Relaxed crystal structures

CaRhIn2 (Pnma), relaxed in r2SCAN:
{"group": "Pnma", "cell": {"a": 15.952, "b": 7.824, "c": 5.707}, "sites": [["Ca", "4c", 0.1033, 0.25, 0.2465], ["Ca", "4c", 0.3619, 0.25, 0.9548], ["Rh", "4c", 0.1863, 0.25, 0.7221], ["Rh", "4c", 0.429, 0.25, 0.4809], ["In", "8d", 0.0395, 0.055, 0.7529], ["In", "8d", 0.2123, 0.5509, 0.954]]}

CoIr3 (I4/mmm), relaxed in r2SCAN:
{"group": "I4/mmm", "cell": {"a": 3.804, "c": 7.494}, "sites": [["Co", "2a", 0, 0, 0], ["Ir", "2b", 0, 0, 0.5], ["Ir", "4d", 0, 0.5, 0.25]]}

CoIr3 (I4/mmm), relaxed in PBEsol:
{"group": "I4/mmm", "cell": {"a": 3.746, "c": 7.511}, "sites": [["Co", "2a", 0, 0, 0], ["Ir", "2b", 0, 0, 0.5], ["Ir", "4d", 0, 0.5, 0.25]]}

Ba3Ir4Ga4 (I-43m), relaxed in r2SCAN:
{"group": "I-43m", "cell": {"a": 7.893}, "sites": [["Ba", "6b", 0, 0.5, 0.5], ["Ir", "8c", 0.1268, 0.1268, 0.1268], ["Ga", "8c", 0.3086, 0.3086, 0.3086]]}

Ir2InB2 (I4/mmm), relaxed in r2SCAN:
{"group": "I4/mmm", "cell": {"a": 2.945, "c": 14.547}, "sites": [["Ir", "4e", 0, 0, 0.3563], ["In", "2a", 0, 0, 0], ["B", "4d", 0, 0.5, 0.25]]}

Ir2InB2 (Cmmm), relaxed in r2SCAN:
{"group": "Cmmm", "cell": {"a": 3.146, "b": 14.177, "c": 2.764}, "sites": [["In", "2a", 0, 0, 0], ["Ir", "4j", 0, 0.348, 0.5], ["B", "4i", 0, 0.2142, 0]]}

Ir2GaB2 (Cmmm), no spin, relaxed in r2SCAN:
{"group": "Cmmm", "cell": {"a": 3.126, "b": 13.347, "c": 2.714}, "sites": [["Ga", "2a", 0, 0, 0], ["Ir", "4j", 0, 0.3556, 0.5], ["B", "4i", 0, 0.212, 0]]}

Ca3Ga5 (Cmcm), relaxed in r2SCAN:
{"group": "Cmcm", "cell": {"a": 4.424, "b": 10.715, "c": 14.946}, "sites": [["Ca", "4c", 0, 0.1294, 0.25], ["Ca", "8f", 0, 0.4107, 0.1094], ["Ga", "4c", 0, 0.8353, 0.25], ["Ga", "8f", 0, 0.116, 0.0335], ["Ga", "8f", 0, 0.2922, 0.5996]]}

CaGa2 (P63/mmc), no spin, relaxed in r2SCAN:
{"group": "P6_3/mmc", "cell": {"a": 4.443, "c": 7.365}, "sites": [["Ca", "2b", 0, 0, 0.25], ["Ga", "4f", "1/3", "2/3", 0.0433]]}

Co5Al6 (Immm), relaxed in r2SCAN:
{"group": "Immm", "cell": {"a": 4.013, "b": 5.568, "c": 12.006}, "sites": [["Co", "2a", 0, 0, 0], ["Co", "4i", 0, 0, 0.3281], ["Co", "4j", 0.5, 0, 0.1626], ["Al", "4h", 0, 0.238, 0.5], ["Al", "8l", 0, 0.2557, 0.1639]]}

Co5Al6 (P-3m1), relaxed in r2SCAN:
{"group": "P-3m1", "cell": {"a": 4, "c": 9.744}, "sites": [["Co", "1b", 0, 0, 0.5], ["Co", "2d", "1/3", "2/3", 0.331], ["Co", "2d", "1/3", "2/3", 0.8269], ["Al", "2d", "1/3", "2/3", 0.0769], ["Al", "2c", 0, 0, 0.2448], ["Al", "2d", "1/3", "2/3", 0.5813]]}
